Relaxed surfaces of Sr9O12NaTl5 (P31m)

Miller indices refer to the conventional cell with roughly a = 6.3 Å, c = 14.9 Å. A slab's termination, or an adsorbate's site, needn't be the most stable one. Unless it was free, the lattice is the bulk crystal's, which may come from another functional.

A (0001) slab (1 Na, 12 O, 9 Sr and 5 Tl atoms), relaxed in r2SCAN+rVV10 with the first 9 atoms held:
27
Lattice="6.2565 0 0 -3.1282 5.4183 0 0 0 27.1541" pbc="T T F"
O 4.179 0 12.103
O 1.039 1.799 12.103
O -2.089 3.619 12.103
Sr 2.084 0 13.613
Sr -1.042 1.805 13.613
Sr 2.086 3.613 13.613
O 0 0 15.08
O 3.128 1.806 15.083
O 0 3.612 15.083
Tl 4.167 0 7.672
Tl 1.045 1.809 7.672
Tl -2.084 3.609 7.672
O 2.088 0 9.2
O -1.044 1.809 9.2
O 2.084 3.61 9.2
Sr 0 0 10.611
Sr 3.128 1.806 10.615
Sr 0 3.612 10.615
Sr 4.168 0 16.58
Sr 1.044 1.809 16.58
Sr -2.084 3.609 16.58
O 2.096 0 18.013
O -1.048 1.815 18.013
O 2.08 3.603 18.013
Na 0 0 19.151
Tl 3.128 1.806 19.465
Tl 0 3.612 19.465

A (11-24) slab (5 Na, 60 O, 45 Sr and 25 Tl atoms), relaxed in r2SCAN+rVV10 with the first 32 atoms held:
135
Lattice="10.8365 0 0 0 19.4486 0 0 0 26.156" pbc="T T F"
Tl 0 13.58 11.27
Tl 3.611 13.581 11.272
Tl 7.226 13.581 11.272
Tl 1.806 10.51 12.49
Tl 9.03 10.51 12.49
O 0 8.731 12.626
O 3.61 8.729 12.623
O 7.226 8.729 12.623
Na 5.418 10.326 12.644
Sr 1.807 6.98 12.733
Sr 5.418 6.979 12.732
Sr 9.03 6.98 12.733
O 0 5.149 12.909
O 3.612 5.151 12.907
O 7.224 5.151 12.907
Sr 1.805 3.355 13.055
Sr 5.418 3.354 13.054
Sr 9.032 3.355 13.055
O 0 1.533 13.234
O 3.619 1.525 13.225
O 7.218 1.525 13.225
Sr 1.806 19.182 13.374
Sr 5.418 19.171 13.384
Sr 9.03 19.182 13.374
O 0 17.43 13.522
O 3.587 17.402 13.489
O 7.25 17.402 13.489
Tl 1.807 15.594 13.666
Tl 5.418 15.592 13.665
Tl 9.029 15.594 13.666
Tl 3.612 12.523 14.884
Tl 7.224 12.523 14.884
Tl 1.854 6.295 7.584
Tl 8.982 6.295 7.584
O 0 4.602 7.918
O 3.587 4.594 7.923
O 7.25 4.594 7.923
Na 5.418 6.105 7.875
Sr 1.807 2.877 7.963
Sr 5.418 2.888 7.962
Sr 9.03 2.877 7.963
O 0 1.06 8.194
O 3.613 1.07 8.192
O 7.223 1.07 8.192
Sr 1.804 18.762 8.282
Sr 5.418 18.769 8.275
Sr 9.032 18.762 8.282
Tl 5.418 11.79 8.38
O 0 16.933 8.515
O 3.614 16.94 8.501
O 7.222 16.94 8.501
Sr 1.811 15.211 8.593
Sr 5.418 15.222 8.607
Sr 9.026 15.211 8.593
Tl 1.829 11.737 8.748
Tl 9.007 11.737 8.748
O 3.602 13.425 8.742
O 7.235 13.425 8.742
O 0 13.448 8.877
Tl 3.598 8.475 10.068
Tl 7.238 8.475 10.068
O 1.833 6.736 10.242
O 5.418 6.734 10.226
O 9.004 6.736 10.242
Na 0 8.25 10.231
Sr 0 4.973 10.331
Sr 3.601 4.956 10.342
Sr 7.236 4.956 10.342
O 1.8 3.118 10.488
O 5.418 3.113 10.482
O 9.037 3.118 10.488
Sr 0 1.334 10.67
Sr 3.613 1.335 10.669
Sr 7.223 1.335 10.669
O 1.799 18.937 10.788
O 5.418 18.949 10.788
O 9.037 18.937 10.788
Sr 0 17.159 11.005
Sr 3.615 17.175 10.992
Sr 7.221 17.175 10.992
O 1.845 15.37 11.063
O 5.418 15.396 11.065
O 8.991 15.37 11.063
Na 0 12.297 14.91
O 1.809 10.74 14.986
O 9.027 10.74 14.986
Sr 0 8.965 15.115
Sr 3.617 8.983 15.119
Sr 7.219 8.983 15.119
O 5.418 10.765 15.069
O 1.807 7.189 15.33
O 5.418 7.187 15.326
O 9.029 7.189 15.33
Sr 3.611 5.376 15.449
Sr 7.225 5.376 15.449
Sr 0 5.371 15.451
O 1.803 3.566 15.643
O 5.418 3.576 15.641
O 9.033 3.566 15.643
Sr 0 1.739 15.793
Sr 3.616 1.756 15.79
Sr 7.22 1.756 15.79
O 1.833 19.412 15.876
O 5.418 19.429 15.865
O 9.004 19.412 15.876
Tl 0 17.663 16.138
Tl 3.611 17.686 16.134
Tl 7.225 17.686 16.134
O 0 12.732 17.204
O 3.587 12.701 17.297
O 7.25 12.701 17.297
Na 5.418 14.155 17.256
Tl 1.792 14.357 17.435
Tl 9.045 14.357 17.435
Sr 1.799 10.951 17.469
Sr 5.418 10.951 17.527
Sr 9.038 10.951 17.469
O 0 9.198 17.603
O 3.608 9.201 17.606
O 7.229 9.201 17.606
Sr 1.807 7.404 17.839
Sr 5.418 7.404 17.833
Sr 9.03 7.404 17.839
O 0 5.624 17.932
O 3.612 5.627 17.931
O 7.224 5.627 17.931
O 0 2.11 18.216
O 3.616 2.117 18.219
O 7.221 2.117 18.219
Sr 1.806 3.847 18.157
Sr 9.031 3.847 18.157
Sr 5.418 3.854 18.159
Tl 1.81 0.408 18.606
Tl 5.418 0.419 18.608
Tl 9.027 0.408 18.606

A (11-23) slab (4 Na, 48 O, 36 Sr and 20 Tl atoms), relaxed in r2SCAN+rVV10 with the first 54 atoms held:
108
Lattice="10.8365 0 0 -5.4183 17.5997 0 0 0 24.2577" pbc="T T F"
Tl 0 9.817 10.346
Tl 3.611 9.818 10.348
Tl 7.226 9.818 10.348
O -1.832 11.634 10.418
O 1.832 11.634 10.418
O 5.418 11.657 10.455
Sr -3.612 13.413 10.547
Sr 3.612 13.413 10.547
Sr 0 13.4 10.555
O -1.799 15.208 10.643
O 1.799 15.208 10.643
O 5.418 15.215 10.653
Sr -3.613 17.044 10.724
Sr 0 17.043 10.722
Sr 3.613 17.044 10.724
O 0 1.242 10.823
O 3.612 1.244 10.821
O 7.224 1.244 10.821
Sr 1.807 3.079 10.898
Sr 5.418 3.079 10.896
Sr 9.03 3.079 10.898
O 0 4.829 11.03
O 3.61 4.827 11.027
O 7.226 4.827 11.027
Tl -1.806 6.61 11.137
Tl 1.806 6.61 11.137
Na 5.418 6.407 11.265
Tl -1.807 11.486 12.995
Tl 1.807 11.486 12.995
Tl 5.418 11.485 12.993
O -3.587 13.302 13.064
O 0 13.325 13.102
O 3.587 13.302 13.064
Sr -1.806 15.081 13.193
Sr 1.806 15.081 13.193
Sr 5.418 15.068 13.201
O -3.619 16.876 13.289
O 0 16.883 13.299
O 3.619 16.876 13.289
Sr 0 1.112 13.369
Sr 3.613 1.113 13.37
Sr 7.223 1.113 13.37
O 1.806 2.913 13.468
O 5.418 2.91 13.469
O 9.03 2.913 13.468
Sr 0 4.747 13.543
Sr 3.611 4.747 13.544
Sr 7.225 4.747 13.544
O -1.808 6.495 13.673
O 1.808 6.495 13.673
O 5.418 6.497 13.676
Tl 3.612 8.278 13.783
Tl 7.224 8.278 13.783
Na 0 8.075 13.911
Tl 5.418 8.434 7.28
Tl -1.828 8.356 7.604
Tl 1.828 8.356 7.604
O 3.603 10.03 7.824
O 7.234 10.03 7.824
O 0 10.038 7.933
Sr -1.807 11.808 7.923
Sr 1.807 11.808 7.923
Sr 5.418 11.81 7.95
O -3.616 13.533 8.062
O 0 13.531 8.069
O 3.616 13.533 8.062
Sr -1.805 15.373 8.103
Sr 1.805 15.373 8.103
Sr 5.418 15.379 8.099
O -3.617 17.122 8.24
O 0 17.109 8.241
O 3.617 17.122 8.24
Sr 0 1.365 8.271
Sr 3.61 1.353 8.268
Sr 7.226 1.353 8.268
Tl 3.582 4.795 8.403
Tl 7.254 4.795 8.403
O 1.833 3.06 8.451
O 5.418 3.05 8.451
O 9.004 3.06 8.451
Na 0 4.579 8.604
O -1.83 15.074 15.655
O 1.83 15.074 15.655
O 5.418 15.088 15.652
Tl -3.607 13.345 15.756
Tl 0 13.321 15.752
Tl 3.607 13.345 15.756
Sr -3.616 16.814 15.83
Sr 0 16.8 15.83
Sr 3.616 16.814 15.83
O 0 1.012 15.857
O 3.616 1.002 15.857
O 7.221 1.002 15.857
Sr 1.807 2.784 15.998
Sr 5.418 2.782 15.998
Sr 9.03 2.784 15.998
O 0 4.593 16.033
O 3.611 4.597 16.034
O 7.225 4.597 16.034
Sr -1.805 6.348 16.164
Sr 1.805 6.348 16.164
Sr 5.418 6.35 16.17
O 0 8.143 16.201
O 3.592 8.108 16.209
O 7.245 8.108 16.209
Na 5.418 9.566 16.321
Tl -1.805 9.732 16.584
Tl 1.805 9.732 16.584
